Relaxed point defects in GeS2 (P21/m)

Each is one defect in a periodic cell, named by the atoms that it adds and removes. Nearby atoms may have rearranged, and its site needn't be the most stable one. Unless it was free, the lattice is the bulk crystal's, which may come from another functional.

One Ge vacancy (Ge77S156, charge -4), relaxed in r2SCAN+rVV10:
233
Lattice="0 -10.3915 0 -17.4145 0 -0.062 -0.9773 0 -28.6583" pbc="T T T"
Ge -2.294 -7.864 -28.593
Ge -2.401 -4.329 -28.557
Ge -2.295 -0.787 -28.604
Ge -8.247 -7.795 -28.505
Ge -8.25 -4.326 -28.505
Ge -8.246 -0.858 -28.513
Ge -5.31 -2.599 -28.351
Ge -5.288 -9.523 -28.33
Ge -5.308 -6.062 -28.35
S -14.887 -9.521 -27.603
S -12.209 -7.779 -27.583
S -14.957 -6.049 -27.626
S -14.962 -2.599 -27.631
S -12.211 -0.866 -27.585
S -17.776 -4.324 -27.496
S -12.185 -4.323 -27.533
S -17.857 -7.642 -27.361
S -17.858 -1.002 -27.378
S -9.367 -9.525 -27.262
S -9.345 -2.589 -27.253
S -9.347 -6.064 -27.245
S -3.303 -9.531 -27.068
S -3.334 -6.059 -27.108
S -3.339 -2.618 -27.105
S -6.385 -7.803 -26.993
S -6.401 -4.322 -27.012
S -6.382 -0.857 -26.998
S -15.262 -9.527 -24.256
S -11.755 -9.526 -24.21
S -1.326 -9.527 -24.192
S -15.27 -6.063 -24.231
S -11.762 -6.062 -24.199
S -1.342 -6.069 -24.187
S -15.266 -2.601 -24.232
S -11.759 -2.599 -24.199
S -1.34 -2.595 -24.186
S -8.262 -9.525 -24.105
S -4.84 -9.525 -24.114
S -8.268 -6.061 -24.1
S -4.845 -6.058 -24.111
S -8.265 -2.598 -24.103
S -4.843 -2.6 -24.112
Ge -17.003 -9.527 -22.841
Ge -13.53 -9.527 -22.841
Ge -10.045 -9.525 -22.763
Ge -3.055 -9.525 -22.771
Ge -17.022 -6.063 -22.833
Ge -13.533 -6.064 -22.824
Ge -10.049 -6.061 -22.756
Ge -3.063 -6.057 -22.76
Ge -17.018 -2.599 -22.834
Ge -13.53 -2.599 -22.824
Ge -10.045 -2.597 -22.757
Ge -3.062 -2.602 -22.76
Ge -6.546 -9.524 -22.669
Ge -6.55 -6.06 -22.666
Ge -6.548 -2.596 -22.668
S -17.007 -7.797 -21.405
S -13.534 -7.801 -21.402
S -17.013 -4.331 -21.402
S -13.536 -4.331 -21.394
S -17.005 -0.866 -21.406
S -13.533 -0.862 -21.403
S -10.064 -7.795 -21.33
S -3.064 -7.796 -21.336
S -10.066 -4.329 -21.328
S -3.072 -4.329 -21.322
S -10.063 -0.864 -21.33
S -3.062 -0.863 -21.336
S -6.561 -7.793 -21.238
S -6.565 -4.328 -21.237
S -6.56 -0.864 -21.239
S -15.276 -9.527 -18.605
S -11.793 -9.526 -18.582
S -8.311 -9.525 -18.561
S -4.826 -9.525 -18.551
S -1.344 -9.526 -18.552
S -15.276 -6.063 -18.605
S -11.793 -6.062 -18.583
S -8.31 -6.062 -18.562
S -4.826 -6.062 -18.552
S -1.345 -6.062 -18.552
S -15.276 -2.598 -18.606
S -11.793 -2.597 -18.583
S -8.31 -2.597 -18.562
S -4.826 -2.597 -18.552
S -1.344 -2.597 -18.552
Ge -15.28 -7.795 -17.189
Ge -11.8 -7.794 -17.166
Ge -15.279 -4.33 -17.19
Ge -11.798 -4.33 -17.168
Ge -15.279 -0.867 -17.188
Ge -11.8 -0.866 -17.166
Ge -8.318 -7.793 -17.147
Ge -4.833 -7.793 -17.137
Ge -1.348 -7.794 -17.136
Ge -8.317 -4.329 -17.147
Ge -4.833 -4.33 -17.137
Ge -1.348 -4.33 -17.136
Ge -8.318 -0.866 -17.146
Ge -4.833 -0.866 -17.136
Ge -1.348 -0.866 -17.136
S -17.024 -7.794 -15.779
S -13.549 -7.794 -15.761
S -17.024 -4.33 -15.78
S -13.547 -4.33 -15.763
S -17.024 -0.866 -15.779
S -13.549 -0.866 -15.76
S -10.067 -7.793 -15.741
S -6.58 -7.793 -15.727
S -3.091 -7.793 -15.722
S -10.066 -4.33 -15.741
S -6.579 -4.329 -15.727
S -3.091 -4.33 -15.722
S -10.067 -0.866 -15.74
S -6.58 -0.866 -15.727
S -3.091 -0.866 -15.722
S -15.297 -9.526 -12.991
S -11.817 -9.526 -12.985
S -8.329 -9.526 -12.978
S -4.84 -9.526 -12.961
S -15.299 -6.062 -12.991
S -11.817 -6.062 -12.986
S -8.326 -6.062 -12.981
S -4.839 -6.062 -12.962
S -15.299 -2.598 -12.991
S -11.817 -2.598 -12.986
S -8.326 -2.598 -12.981
S -4.839 -2.598 -12.962
S -1.36 -9.526 -12.94
S -1.36 -6.062 -12.939
S -1.36 -2.598 -12.939
Ge -17.04 -9.526 -11.576
Ge -13.56 -9.527 -11.569
Ge -10.077 -9.527 -11.567
Ge -6.591 -9.526 -11.557
Ge -17.04 -6.062 -11.575
Ge -13.56 -6.063 -11.571
Ge -10.074 -6.062 -11.571
Ge -6.59 -6.062 -11.558
Ge -17.04 -2.598 -11.575
Ge -13.56 -2.598 -11.571
Ge -10.074 -2.599 -11.571
Ge -6.59 -2.598 -11.559
Ge -3.108 -9.526 -11.533
Ge -3.108 -6.062 -11.533
Ge -3.108 -2.597 -11.533
S -17.044 -7.795 -10.159
S -13.564 -7.794 -10.155
S -10.08 -7.794 -10.155
S -17.044 -4.33 -10.159
S -13.564 -4.331 -10.156
S -10.08 -4.331 -10.156
S -17.043 -0.866 -10.159
S -13.564 -0.867 -10.155
S -10.08 -0.868 -10.154
S -6.596 -7.793 -10.142
S -3.113 -7.794 -10.117
S -6.596 -4.33 -10.143
S -3.113 -4.33 -10.117
S -6.596 -0.866 -10.142
S -3.112 -0.866 -10.117
S -11.814 -9.525 -7.479
S -11.824 -6.059 -7.461
S -11.822 -2.603 -7.463
S -8.315 -9.525 -7.415
S -4.84 -9.525 -7.359
S -8.322 -6.059 -7.411
S -4.847 -6.062 -7.363
S -8.32 -2.598 -7.412
S -4.845 -2.597 -7.364
S -15.302 -9.527 -7.305
S -1.358 -9.525 -7.311
S -15.312 -6.073 -7.331
S -1.366 -6.067 -7.317
S -15.311 -2.59 -7.332
S -1.364 -2.592 -7.318
Ge -11.842 -7.8 -6.036
Ge -8.341 -7.793 -5.985
Ge -11.84 -4.33 -6.029
Ge -8.345 -4.328 -5.981
Ge -11.843 -0.861 -6.039
Ge -8.34 -0.865 -5.985
Ge -15.305 -7.791 -5.877
Ge -4.85 -7.793 -5.93
Ge -1.359 -7.795 -5.877
Ge -15.307 -4.331 -5.914
Ge -4.853 -4.329 -5.936
Ge -1.359 -4.329 -5.895
Ge -15.305 -0.872 -5.877
Ge -4.848 -0.866 -5.931
Ge -1.357 -0.865 -5.877
S -10.1 -7.796 -4.622
S -6.616 -7.793 -4.554
S -13.53 -4.331 -4.562
S -10.103 -4.329 -4.613
S -6.616 -4.329 -4.555
S -10.1 -0.864 -4.625
S -6.615 -0.865 -4.555
S -17.064 -7.795 -4.494
S -13.515 -7.78 -4.542
S -3.133 -7.796 -4.504
S -17.058 -4.33 -4.521
S -3.128 -4.329 -4.517
S -17.063 -0.865 -4.493
S -13.514 -0.885 -4.543
S -3.13 -0.863 -4.504
S -15.034 -0.975 -1.752
S -12.034 -9.515 -1.742
S -15.033 -7.687 -1.739
S -12.013 -6.042 -1.694
S -12.014 -2.6 -1.695
S -15.099 -4.33 -1.646
S -0.712 -9.52 -1.426
S -9.048 -7.796 -1.443
S -0.634 -6.05 -1.402
S -9.047 -4.328 -1.422
S -0.639 -2.606 -1.407
S -9.048 -0.849 -1.448
S -6.233 -2.591 -1.157
S -6.207 -9.52 -1.142
S -3.434 -7.781 -1.066
S -6.232 -6.061 -1.149
S -3.46 -4.329 -1.118
S -3.433 -0.881 -1.066
Ge -13.203 -7.847 -0.379
Ge -13.102 -4.324 -0.375
Ge -13.209 -0.802 -0.385
Ge -15.986 -6.153 -0.256
Ge -15.99 -2.503 -0.268
Ge -10.222 -9.522 -0.209
Ge -10.203 -6.06 -0.183
Ge -10.206 -2.585 -0.184

One Ge vacancy (Ge77S156, charge -2), loosely relaxed in r2SCAN+rVV10:
233
Lattice="0 -10.3915 0 -17.4145 0 -0.062 -0.9773 0 -28.6583" pbc="T T T"
Ge -8.22 -7.804 -28.568
Ge -8.23 -4.331 -28.562
Ge -8.221 -0.856 -28.571
Ge -2.415 -7.793 -28.543
Ge -2.416 -4.33 -28.542
Ge -2.414 -0.867 -28.544
Ge -5.326 -9.526 -28.441
Ge -5.326 -6.065 -28.432
Ge -5.327 -2.596 -28.432
S -14.983 -9.525 -27.484
S -14.966 -6.048 -27.511
S -12.146 -4.336 -27.478
S -14.956 -2.608 -27.536
S -12.158 -7.782 -27.435
S -17.831 -4.328 -27.352
S -17.834 -0.877 -27.351
S -12.166 -0.871 -27.441
S -17.837 -7.789 -27.347
S -9.291 -6.061 -27.273
S -9.288 -2.598 -27.273
S -9.235 -9.528 -27.235
S -3.336 -9.525 -27.128
S -6.322 -7.79 -27.084
S -3.341 -6.058 -27.123
S -6.338 -4.332 -27.085
S -3.343 -2.601 -27.123
S -6.324 -0.874 -27.085
S -11.228 -9.509 -24.741
S -11.827 -2.69 -24.352
S -15.501 -2.668 -24.256
S -7.921 -9.623 -24.089
S -11.95 -6.152 -24.065
S -8.318 -6.148 -24.062
S -8.31 -2.665 -24.076
S -15.31 -6.234 -23.96
S -4.867 -6.101 -23.953
S -1.441 -2.656 -23.954
S -4.577 -9.563 -23.905
S -1.067 -9.61 -23.887
S -1.378 -6.153 -23.937
S -4.895 -2.611 -23.934
S -14.762 -9.722 -23.579
Ge -9.947 -9.606 -23.044
Ge -13.63 -2.437 -23.006
Ge -10.159 -6.184 -22.751
Ge -10.182 -2.697 -22.829
Ge -17.057 -2.708 -22.659
Ge -17.033 -6.2 -22.582
Ge -6.643 -6.118 -22.584
Ge -6.666 -2.634 -22.565
Ge -16.768 -9.647 -22.498
Ge -6.381 -9.571 -22.546
Ge -2.852 -9.562 -22.516
Ge -3.121 -6.107 -22.547
Ge -13.564 -6.026 -22.463
Ge -3.15 -2.632 -22.529
S -13.623 -0.277 -22.213
S -10.065 -7.99 -21.457
S -10.262 -0.906 -21.519
S -10.165 -4.411 -21.373
S -13.618 -3.974 -21.414
S -17.065 -4.425 -21.221
S -6.672 -4.379 -21.167
S -16.872 -1.047 -21.159
S -16.978 -7.892 -21.108
S -6.537 -7.824 -21.141
S -3.022 -7.821 -21.109
S -3.16 -4.373 -21.124
S -6.594 -0.913 -21.131
S -3.007 -0.907 -21.103
S -13.456 -7.484 -20.937
S -15.276 -9.484 -18.563
S -8.333 -9.518 -18.552
S -11.817 -9.436 -18.581
S -11.84 -5.912 -18.562
S -4.838 -9.559 -18.511
S -1.351 -9.548 -18.488
S -4.843 -6.091 -18.51
S -1.352 -6.06 -18.48
S -15.275 -5.957 -18.54
S -8.341 -6.045 -18.547
S -8.33 -2.584 -18.539
S -4.833 -2.631 -18.508
S -1.342 -2.617 -18.468
S -15.277 -2.541 -18.502
S -11.804 -2.488 -18.525
Ge -15.291 -7.725 -17.181
Ge -11.834 -7.681 -17.197
Ge -8.351 -7.781 -17.142
Ge -4.859 -7.824 -17.101
Ge -1.365 -7.803 -17.087
Ge -4.836 -4.36 -17.095
Ge -15.282 -4.269 -17.084
Ge -8.327 -4.314 -17.125
Ge -11.798 -4.226 -17.105
Ge -4.845 -0.897 -17.097
Ge -1.354 -0.878 -17.065
Ge -15.288 -0.796 -17.116
Ge -8.338 -0.847 -17.129
Ge -11.811 -0.749 -17.131
Ge -1.346 -4.34 -17.05
S -17.03 -7.766 -15.752
S -13.558 -7.712 -15.759
S -10.107 -7.72 -15.753
S -6.618 -7.806 -15.709
S -3.118 -7.818 -15.682
S -3.111 -4.355 -15.663
S -17.042 -4.296 -15.677
S -10.043 -4.253 -15.691
S -6.588 -4.344 -15.702
S -13.533 -4.241 -15.672
S -6.599 -0.877 -15.703
S -3.114 -0.889 -15.671
S -17.039 -0.829 -15.703
S -13.546 -0.768 -15.701
S -10.069 -0.787 -15.708
S -15.303 -9.518 -13.044
S -11.816 -9.516 -13.032
S -8.334 -9.522 -13.012
S -4.855 -9.525 -12.993
S -1.374 -9.523 -12.986
S -15.302 -6.057 -13.044
S -11.815 -6.055 -13.032
S -8.332 -6.06 -13.011
S -4.854 -6.062 -12.992
S -1.373 -6.061 -12.985
S -15.301 -2.591 -13.043
S -11.812 -2.589 -13.03
S -8.329 -2.595 -13.009
S -4.852 -2.597 -12.991
S -1.373 -2.596 -12.984
Ge -17.047 -9.522 -11.638
Ge -13.564 -9.522 -11.631
Ge -10.083 -9.521 -11.612
Ge -6.601 -9.523 -11.59
Ge -3.116 -9.524 -11.579
Ge -17.045 -6.058 -11.638
Ge -13.563 -6.059 -11.632
Ge -10.082 -6.058 -11.613
Ge -6.6 -6.06 -11.59
Ge -3.116 -6.061 -11.578
Ge -17.045 -2.594 -11.637
Ge -13.561 -2.594 -11.631
Ge -10.079 -2.594 -11.611
Ge -6.598 -2.595 -11.588
Ge -3.115 -2.596 -11.577
S -17.053 -7.79 -10.22
S -13.573 -7.79 -10.213
S -10.088 -7.789 -10.194
S -6.606 -7.792 -10.172
S -3.122 -7.792 -10.161
S -17.051 -4.326 -10.22
S -13.571 -4.327 -10.214
S -10.087 -4.326 -10.194
S -6.605 -4.329 -10.171
S -3.121 -4.329 -10.16
S -17.052 -0.862 -10.22
S -13.572 -0.862 -10.213
S -10.087 -0.861 -10.194
S -6.605 -0.862 -10.171
S -3.121 -0.863 -10.16
S -15.326 -9.524 -7.516
S -11.839 -9.525 -7.549
S -8.349 -9.525 -7.474
S -4.878 -9.523 -7.451
S -1.391 -9.523 -7.464
S -15.327 -6.06 -7.516
S -11.84 -6.061 -7.55
S -8.349 -6.061 -7.474
S -4.879 -6.061 -7.452
S -1.391 -6.06 -7.465
S -15.327 -2.596 -7.516
S -11.839 -2.597 -7.55
S -8.349 -2.598 -7.474
S -4.879 -2.595 -7.452
S -1.391 -2.595 -7.465
Ge -15.324 -7.792 -6.096
Ge -11.845 -7.793 -6.13
Ge -8.362 -7.793 -6.055
Ge -15.324 -4.329 -6.096
Ge -11.845 -4.329 -6.131
Ge -8.362 -4.329 -6.054
Ge -15.324 -0.864 -6.096
Ge -11.845 -0.865 -6.13
Ge -8.362 -0.865 -6.055
Ge -4.882 -7.792 -6.032
Ge -1.389 -7.791 -6.045
Ge -4.882 -4.328 -6.034
Ge -1.389 -4.328 -6.046
Ge -4.882 -0.864 -6.032
Ge -1.389 -0.864 -6.045
S -17.067 -7.793 -4.688
S -13.572 -7.793 -4.705
S -10.133 -7.793 -4.688
S -17.068 -4.329 -4.689
S -13.572 -4.329 -4.706
S -10.134 -4.329 -4.689
S -17.067 -0.865 -4.688
S -13.571 -0.865 -4.704
S -10.133 -0.865 -4.688
S -6.631 -7.793 -4.628
S -3.13 -7.792 -4.636
S -6.631 -4.329 -4.629
S -3.131 -4.328 -4.637
S -6.632 -0.864 -4.628
S -3.13 -0.864 -4.637
S -12.022 -9.518 -1.594
S -15.027 -7.793 -1.559
S -12.031 -6.066 -1.626
S -15.038 -4.331 -1.581
S -12.022 -2.599 -1.631
S -15.028 -0.862 -1.566
S -9.097 -7.815 -1.427
S -9.078 -4.33 -1.444
S -9.1 -0.848 -1.424
S -6.195 -9.529 -1.27
S -0.528 -9.525 -1.336
S -0.537 -6.061 -1.338
S -0.54 -2.601 -1.343
S -3.395 -7.792 -1.185
S -6.221 -6.066 -1.24
S -3.406 -4.331 -1.181
S -6.221 -2.595 -1.241
S -3.395 -0.866 -1.185
Ge -13.037 -4.333 -0.282
Ge -13.038 -0.862 -0.253
Ge -13.042 -7.796 -0.234
Ge -15.953 -9.525 -0.126
Ge -10.145 -9.524 -0.075
Ge -15.955 -6.06 -0.137
Ge -10.143 -6.067 -0.139
Ge -15.957 -2.6 -0.147
Ge -10.147 -2.596 -0.132

One Ge vacancy (Ge77S156, charge -3, atomic moments summing to 0.7 μB), loosely relaxed in r2SCAN+rVV10:
233
Lattice="0 -10.3915 0 -17.4145 0 -0.062 -0.9773 0 -28.6583" pbc="T T T"
Ge -2.3 -7.849 -28.564
Ge -2.402 -4.32 -28.557
Ge -2.303 -0.779 -28.601
Ge -8.255 -7.797 -28.51
Ge -8.258 -4.324 -28.514
Ge -8.255 -0.854 -28.518
Ge -5.314 -6.058 -28.357
Ge -5.313 -2.584 -28.362
Ge -5.296 -9.516 -28.343
S -14.994 -9.549 -27.64
S -12.225 -7.807 -27.553
S -14.96 -6.053 -27.61
S -14.962 -2.612 -27.632
S -12.224 -0.864 -27.565
S -17.804 -4.298 -27.46
S -12.192 -4.329 -27.524
S -17.825 -0.976 -27.394
S -9.368 -9.527 -27.259
S -17.86 -7.622 -27.334
S -9.364 -6.069 -27.25
S -9.361 -2.586 -27.258
S -3.313 -9.526 -27.068
S -3.354 -6.041 -27.101
S -3.338 -2.598 -27.108
S -6.391 -7.798 -27.003
S -6.405 -4.318 -27.02
S -6.387 -0.854 -27.01
S -15.255 -9.528 -24.23
S -11.745 -9.527 -24.191
S -1.326 -9.527 -24.162
S -15.27 -6.064 -24.213
S -11.758 -6.063 -24.184
S -15.268 -2.602 -24.217
S -11.756 -2.599 -24.185
S -8.256 -9.525 -24.091
S -4.839 -9.524 -24.095
S -8.263 -6.062 -24.089
S -4.843 -6.058 -24.084
S -1.348 -6.064 -24.147
S -8.263 -2.598 -24.091
S -4.841 -2.599 -24.088
S -1.343 -2.602 -24.15
Ge -16.996 -9.528 -22.819
Ge -13.518 -9.528 -22.822
Ge -17.016 -6.064 -22.808
Ge -13.528 -6.064 -22.811
Ge -17.012 -2.601 -22.81
Ge -13.527 -2.601 -22.813
Ge -10.036 -9.526 -22.745
Ge -3.057 -9.524 -22.744
Ge -10.043 -6.062 -22.742
Ge -3.068 -6.056 -22.722
Ge -10.042 -2.598 -22.743
Ge -6.552 -2.597 -22.651
Ge -3.067 -2.599 -22.726
Ge -6.545 -9.524 -22.65
Ge -6.553 -6.061 -22.647
S -16.999 -7.8 -21.386
S -13.527 -7.8 -21.39
S -17.004 -4.332 -21.381
S -13.53 -4.332 -21.385
S -16.997 -0.866 -21.386
S -13.526 -0.866 -21.39
S -10.062 -7.794 -21.317
S -3.058 -7.799 -21.306
S -10.066 -4.33 -21.316
S -3.071 -4.325 -21.291
S -10.061 -0.866 -21.318
S -3.057 -0.859 -21.308
S -6.563 -7.793 -21.22
S -6.569 -4.327 -21.222
S -6.561 -0.865 -21.223
S -15.276 -9.526 -18.61
S -11.793 -9.526 -18.591
S -8.312 -9.526 -18.563
S -4.827 -9.523 -18.557
S -1.345 -9.526 -18.557
S -15.276 -6.063 -18.611
S -11.792 -6.063 -18.59
S -8.312 -6.062 -18.563
S -4.828 -6.06 -18.558
S -1.346 -6.062 -18.558
S -15.276 -2.598 -18.61
S -11.792 -2.598 -18.591
S -8.312 -2.597 -18.563
S -4.828 -2.595 -18.557
S -1.345 -2.598 -18.558
Ge -15.281 -7.795 -17.195
Ge -11.799 -7.795 -17.175
Ge -15.281 -4.331 -17.195
Ge -11.799 -4.33 -17.176
Ge -15.281 -0.867 -17.195
Ge -11.799 -0.866 -17.175
Ge -8.315 -7.794 -17.149
Ge -4.83 -7.791 -17.143
Ge -1.348 -7.794 -17.143
Ge -8.316 -4.33 -17.15
Ge -4.83 -4.327 -17.144
Ge -1.348 -4.33 -17.143
Ge -8.316 -0.866 -17.149
Ge -4.83 -0.863 -17.142
Ge -1.348 -0.866 -17.143
S -17.026 -7.794 -15.783
S -13.548 -7.794 -15.769
S -17.026 -4.33 -15.784
S -13.548 -4.33 -15.77
S -17.025 -0.867 -15.783
S -13.548 -0.866 -15.769
S -10.068 -7.794 -15.748
S -6.576 -7.792 -15.73
S -3.089 -7.793 -15.725
S -10.068 -4.33 -15.748
S -6.576 -4.329 -15.731
S -3.09 -4.329 -15.726
S -10.068 -0.866 -15.748
S -6.576 -0.865 -15.73
S -3.089 -0.865 -15.725
S -15.298 -9.526 -12.984
S -11.815 -9.526 -12.978
S -8.327 -9.525 -12.968
S -15.297 -6.062 -12.985
S -11.815 -6.062 -12.978
S -8.326 -6.061 -12.97
S -15.298 -2.598 -12.985
S -11.816 -2.598 -12.978
S -8.326 -2.598 -12.969
S -4.84 -9.525 -12.948
S -1.359 -9.526 -12.93
S -4.839 -6.062 -12.949
S -1.359 -6.062 -12.93
S -4.84 -2.598 -12.949
S -1.359 -2.598 -12.93
Ge -17.037 -9.526 -11.567
Ge -13.559 -9.526 -11.564
Ge -10.076 -9.527 -11.559
Ge -17.037 -6.062 -11.567
Ge -13.559 -6.062 -11.564
Ge -10.075 -6.062 -11.561
Ge -17.037 -2.598 -11.567
Ge -13.56 -2.598 -11.565
Ge -10.076 -2.599 -11.561
Ge -6.592 -9.525 -11.544
Ge -3.106 -9.526 -11.522
Ge -6.591 -6.061 -11.545
Ge -3.106 -6.062 -11.522
Ge -6.592 -2.597 -11.545
Ge -3.106 -2.598 -11.522
S -17.041 -7.794 -10.152
S -13.562 -7.794 -10.15
S -17.041 -4.33 -10.152
S -13.562 -4.33 -10.151
S -17.041 -0.866 -10.152
S -13.562 -0.867 -10.15
S -10.078 -7.793 -10.148
S -6.596 -7.792 -10.131
S -3.112 -7.794 -10.107
S -10.079 -4.331 -10.148
S -6.597 -4.329 -10.131
S -3.112 -4.33 -10.107
S -10.078 -0.867 -10.147
S -6.596 -0.866 -10.13
S -3.111 -0.866 -10.107
S -11.801 -9.521 -7.508
S -11.814 -6.057 -7.484
S -11.81 -2.605 -7.491
S -15.305 -9.528 -7.371
S -8.305 -9.525 -7.425
S -4.84 -9.525 -7.362
S -15.312 -6.068 -7.379
S -8.313 -6.06 -7.422
S -4.846 -6.063 -7.366
S -15.311 -2.597 -7.378
S -8.31 -2.6 -7.423
S -4.845 -2.597 -7.366
S -1.364 -9.524 -7.337
S -1.37 -6.066 -7.343
S -1.368 -2.593 -7.345
Ge -11.828 -7.799 -6.067
Ge -11.83 -4.328 -6.052
Ge -11.826 -0.859 -6.077
Ge -8.337 -7.794 -5.998
Ge -15.303 -4.333 -5.955
Ge -8.339 -4.33 -5.994
Ge -8.336 -0.865 -6
Ge -15.3 -7.796 -5.941
Ge -4.849 -7.793 -5.936
Ge -1.359 -7.794 -5.907
Ge -4.852 -4.33 -5.942
Ge -1.362 -4.329 -5.923
Ge -15.296 -0.869 -5.941
Ge -4.847 -0.867 -5.937
Ge -1.355 -0.865 -5.909
S -13.514 -7.79 -4.598
S -10.102 -7.796 -4.638
S -6.617 -7.793 -4.563
S -17.052 -4.331 -4.559
S -13.529 -4.331 -4.598
S -10.101 -4.329 -4.628
S -6.615 -4.329 -4.562
S -13.506 -0.878 -4.604
S -10.102 -0.863 -4.644
S -6.616 -0.866 -4.565
S -17.049 -7.796 -4.544
S -3.12 -7.795 -4.521
S -3.119 -4.329 -4.531
S -17.046 -0.865 -4.545
S -3.117 -0.864 -4.524
S -15.028 -1.014 -1.77
S -12.048 -9.521 -1.726
S -15.051 -7.684 -1.719
S -12.017 -6.056 -1.685
S -12.006 -2.615 -1.697
S -15.101 -4.35 -1.641
S -0.66 -9.506 -1.379
S -9.068 -7.797 -1.431
S -0.63 -6.045 -1.385
S -9.054 -4.332 -1.422
S -0.634 -2.594 -1.403
S -9.065 -0.854 -1.44
S -6.222 -9.517 -1.153
S -6.235 -6.061 -1.153
S -6.235 -2.586 -1.162
S -3.437 -7.782 -1.074
S -3.463 -4.32 -1.119
S -3.443 -0.86 -1.085
Ge -13.223 -7.85 -0.374
Ge -13.108 -4.334 -0.369
Ge -13.215 -0.827 -0.405
Ge -15.98 -2.517 -0.283
Ge -10.232 -9.528 -0.19
Ge -15.99 -6.15 -0.232
Ge -10.218 -6.069 -0.173
Ge -10.216 -2.592 -0.183
